Relaxed point defects in LiGaSiO4 (Imma)

Each is one defect in a periodic cell, named by the atoms that it adds and removes. Nearby atoms may have rearranged, and its site needn't be the most stable one. Unless it was free, the lattice is the bulk crystal's, which may come from another functional.

One interstitial H atom (Ga8HLi8O32Si8, net moment 1 μB), relaxed in r2SCAN with the lattice free:
57
Lattice="5.4838 5.7978 0.0068 -5.4739 0 8.0717 10.9478 -11.5958 -16.1434" pbc="T T T"
Ga 16.417 -5.797 -16.118
O 10.929 -8.931 -14.124
Si 15.046 -4.347 -14.102
Li 10.934 -7.245 -13.049
O 9.485 -10.145 -12.325
Ga 13.675 -5.797 -12.085
Ga 13.675 -2.898 -12.085
O 9.492 -7.246 -11.855
O 8.209 -8.441 -10.09
Si 9.567 -7.246 -10.069
O 8.194 -6.024 -10.096
H 12.306 -4.347 -10.064
O 10.924 -6.051 -10.049
Li 8.202 -4.347 -9.014
O 6.756 -7.247 -8.294
O 9.642 -7.246 -8.284
Ga 10.943 -2.898 -8.047
Ga 10.942 -0.001 -8.046
O 6.759 -4.347 -7.818
O 9.649 -4.347 -7.814
Li 8.199 -7.246 -7.089
O 5.459 -5.562 -6.06
O 5.459 -3.132 -6.06
O 8.204 -5.561 -6.014
Si 6.833 -4.347 -6.043
O 8.204 -3.133 -6.014
Si 9.572 1.451 -6.03
Li 5.46 -1.449 -4.977
O 4.009 -4.347 -4.264
O 6.898 -4.347 -4.274
Ga 8.201 -0.002 -4.014
O 4.018 -1.448 -3.783
O 6.903 -1.449 -3.773
Li 5.423 -4.347 -3.097
O 2.72 -2.67 -2.025
O 5.45 -2.643 -1.977
Si 4.093 -1.448 -1.997
Si 6.835 -1.436 -1.994
O 2.735 -0.253 -2.018
O 5.466 -0.226 -1.971
Si 6.835 4.337 -1.994
Li 2.763 1.451 -0.899
O 1.282 -1.447 -0.222
O 4.168 -1.448 -0.212
Ga 5.468 2.903 0.026
O 1.288 1.451 0.279
O 4.176 1.451 0.269
Li 2.725 -1.448 0.983
O -0.019 0.237 2.019
Si 1.353 1.451 2.049
O 2.726 0.236 2.066
O 2.726 2.666 2.066
O 1.427 1.451 3.823
Ga 2.727 2.903 4.058
O 1.43 4.351 4.299
Li -0.016 1.451 5.019
O -0.008 3.128 6.101
